Relaxed structures from a DFT study of these cases:
- (cyclopentadienyl)tris(dimethylamido)hafnium adsorbed on a full inhibitor layer of methanethiol (bound by MeSH → CH3S* + ½ H2; 6.1 per nm²) on bare Cu(111)
- the reaction HfCp(NMe2)3 → C11H22HfN3* + H* (by C-H scission; HfCp(NMe2)3 = (cyclopentadienyl)tris(dimethylamido)hafnium) at a full inhibitor layer of methanethiol (bound by MeSH → CH3S* + ½ H2; 6.1 per nm²) on bare Cu(111)
- (cyclopentadienyl)tris(dimethylamido)hafnium adsorbed on a full inhibitor layer of methanethiol (bound by MeSH → CH3S* + ½ H2; 6.1 per nm²), less one molecule per cell, on bare Cu(111)
- the reaction HfCp(NMe2)3 → C11H22HfN3* + H* (by C-H scission; HfCp(NMe2)3 = (cyclopentadienyl)tris(dimethylamido)hafnium) at a full inhibitor layer of methanethiol (bound by MeSH → CH3S* + ½ H2; 6.1 per nm²), less one molecule per cell, on bare Cu(111)
- the reaction [CH3S]* + HfCp(NMe2)3 → NMe2* + [CH3S]Hf(C5H5)(NMe2)2 (HfCp(NMe2)3 = (cyclopentadienyl)tris(dimethylamido)hafnium) at a full inhibitor layer of methanethiol (bound by MeSH → CH3S* + ½ H2; 6.1 per nm²), less one molecule per cell, on bare Cu(111)
- the reaction HfCp(NMe2)3 → Hf(C5H5)(NMe2)2* + NMe2* (HfCp(NMe2)3 = (cyclopentadienyl)tris(dimethylamido)hafnium) at a full inhibitor layer of methanethiol (bound by MeSH → CH3S* + ½ H2; 6.1 per nm²), less one molecule per cell, on bare Cu(111)

They can include metastable forms and reference structures, such as a clean host or a free molecule. Learned potentials proposed many of the starting structures, and made any amorphous part.

A slab (C9Cu108H27NS7), relaxed in r2SCAN+rVV10 with the first 54 atoms held:
152
Lattice="13.0813 0 0 -6.5407 11.3288 0 0 0 30" pbc="T T F"
Cu 2.907 0 6
Cu 7.267 0 6
Cu 11.628 0 6
Cu 0.727 1.259 6
Cu 5.087 1.259 6
Cu 9.448 1.259 6
Cu -1.454 2.518 6
Cu 2.907 2.518 6
Cu 7.267 2.518 6
Cu 0.727 3.776 6
Cu 5.087 3.776 6
Cu 9.448 3.776 6
Cu -1.454 5.035 6
Cu 2.907 5.035 6
Cu 7.267 5.035 6
Cu -3.634 6.294 6
Cu 0.727 6.294 6
Cu 5.087 6.294 6
Cu -1.454 7.553 6
Cu 2.907 7.553 6
Cu 7.267 7.553 6
Cu -3.634 8.811 6
Cu 0.727 8.811 6
Cu 5.087 8.811 6
Cu -5.814 10.07 6
Cu -1.453 10.07 6
Cu 2.907 10.07 6
Cu 1.454 0 8.056
Cu 5.814 0 8.056
Cu 10.174 0 8.056
Cu -0.727 1.259 8.056
Cu 3.634 1.259 8.056
Cu 7.994 1.259 8.056
Cu 1.454 2.518 8.056
Cu 5.814 2.518 8.056
Cu 10.174 2.518 8.056
Cu -0.727 3.776 8.056
Cu 3.634 3.776 8.056
Cu 7.994 3.776 8.056
Cu -2.907 5.035 8.056
Cu 1.454 5.035 8.056
Cu 5.814 5.035 8.056
Cu -0.727 6.294 8.056
Cu 3.634 6.294 8.056
Cu 7.994 6.294 8.056
Cu -2.907 7.553 8.056
Cu 1.454 7.553 8.056
Cu 5.814 7.553 8.056
Cu -5.087 8.811 8.056
Cu -0.727 8.811 8.056
Cu 3.634 8.811 8.056
Cu -2.907 10.07 8.056
Cu 1.454 10.07 8.056
Cu 5.814 10.07 8.056
Cu 2.195 1.226 10.108
Cu 6.53 1.256 10.116
Cu 10.911 1.266 10.124
Cu -0.008 2.52 10.068
Cu 4.373 2.497 10.087
Cu 8.711 2.491 10.084
Cu 2.164 3.745 10.095
Cu 6.519 3.759 10.116
Cu 10.884 3.766 10.094
Cu -0.001 5.027 10.147
Cu 4.371 5.029 10.091
Cu 8.699 5.01 10.101
Cu -2.188 6.27 10.08
Cu 2.169 6.296 10.105
Cu 6.536 6.288 10.088
Cu 0.009 7.528 10.111
Cu 8.698 7.562 10.114
Cu -2.196 8.811 10.107
Cu 2.19 8.802 10.136
Cu 6.507 8.792 10.115
Cu -4.358 10.053 10.09
Cu -0.003 10.058 10.075
Cu 4.365 10.058 10.088
Cu -2.191 11.316 10.134
Cu 2.196 11.325 10.117
Cu 6.523 11.318 10.089
Cu 4.315 7.53 10.171
Cu 2.917 4.99 12.03
Cu 7.343 0.056 12.099
Cu 0.737 1.24 12.069
Cu 2.933 2.467 12.118
Cu -1.41 2.558 12.143
Cu 9.426 3.768 12.142
Cu 7.263 5 12.12
Cu 9.434 6.276 12.085
Cu -1.47 7.504 12.074
Cu 7.256 7.605 12.15
Cu 0.725 8.793 12.091
Cu -1.471 10.028 12.135
Cu 7.245 10.076 12.078
Cu 11.657 0.057 12.17
Cu 5.066 1.205 12.198
Cu 9.53 1.293 12.164
Cu 7.251 2.546 12.153
Cu 0.813 3.706 12.177
Cu 5.045 3.782 12.168
Cu -1.521 5.054 12.165
Cu 0.728 6.213 12.23
Cu 5.067 6.267 12.175
Cu -3.648 8.754 12.199
Cu 5.03 8.75 12.183
Cu 2.948 10.067 12.153
Cu -3.694 11.307 12.219
Cu 2.818 7.514 12.356
S -0.016 10.305 13.83
S 6.612 6.362 13.9
N 1.702 6.667 13.923
S 8.563 2.303 13.993
S 4.747 2.515 14.036
S -0.568 3.737 13.969
S 4.56 10.098 13.97
H 3.338 5.298 14.108
S -3.624 9.997 14.086
H -0.023 7.818 14.416
H 2.346 2.762 14.561
C 2.504 5.72 14.69
H 7.361 9.011 14.831
H 9.98 4.086 14.91
C 0.706 7.159 14.88
H 0.063 1.629 14.988
C 3.219 2.319 15.045
H -5.763 10.779 14.965
H 11.382 1.864 15.051
C 9.003 3.668 15.149
H 8.239 4.44 15.068
H 1.883 4.891 15.058
H 2.537 9.309 15.059
C -5.146 9.893 15.106
H 2.67 11.088 15.126
H 3.051 1.251 15.192
C -0.732 2.351 15.174
C 3.211 10.147 15.223
H 0.163 6.306 15.316
H 5.029 7.544 15.302
H 6.579 0.72 15.483
C 5.74 6.736 15.472
C -0.374 11.041 15.464
H 2.946 6.217 15.567
H -1.455 11.058 15.596
H 1.184 7.702 15.711
H 5.231 5.831 15.798
H 3.398 2.815 16
H -4.827 9.822 16.147
H -0.638 2.772 16.175
H 9.009 3.241 16.152
H 6.488 7.032 16.206
H 3.686 10.077 16.202
H 0.095 10.407 16.217

A molecule (C10H20HfN2S), relaxed in r2SCAN+rVV10:
34
C10H20HfN2S
C -1.091 1.496 -3.199
S 0.409 1.364 -2.165
H -0.772 1.675 -4.224
H -1.678 0.58 -3.172
H -1.707 2.334 -2.874
Hf -0.061 0.217 -0.036
C -1.715 1.883 0.82
C -2.455 1.075 -0.08
C -2.528 -0.225 0.458
C -1.82 -0.231 1.685
C -1.33 1.078 1.916
H -1.476 2.926 0.679
H -2.886 1.401 -1.013
H -3.011 -1.073 -0.002
H -1.68 -1.08 2.338
H -0.748 1.397 2.767
C 1.252 -2.1 -1.184
N 0.102 -1.778 -0.345
C -0.633 -2.977 -0.02
H 1.834 -1.205 -1.42
H 1.92 -2.814 -0.68
H 0.94 -2.545 -2.138
H -1.48 -2.758 0.627
H -1.012 -3.475 -0.924
H 0.008 -3.705 0.499
C 2.729 -0.203 1.369
N 1.699 0.672 0.855
C 1.978 2.06 1.173
H 2.835 -0.103 2.459
H 2.495 -1.244 1.148
H 3.708 0.032 0.926
H 1.195 2.716 0.782
H 2.923 2.387 0.718
H 2.055 2.223 2.258
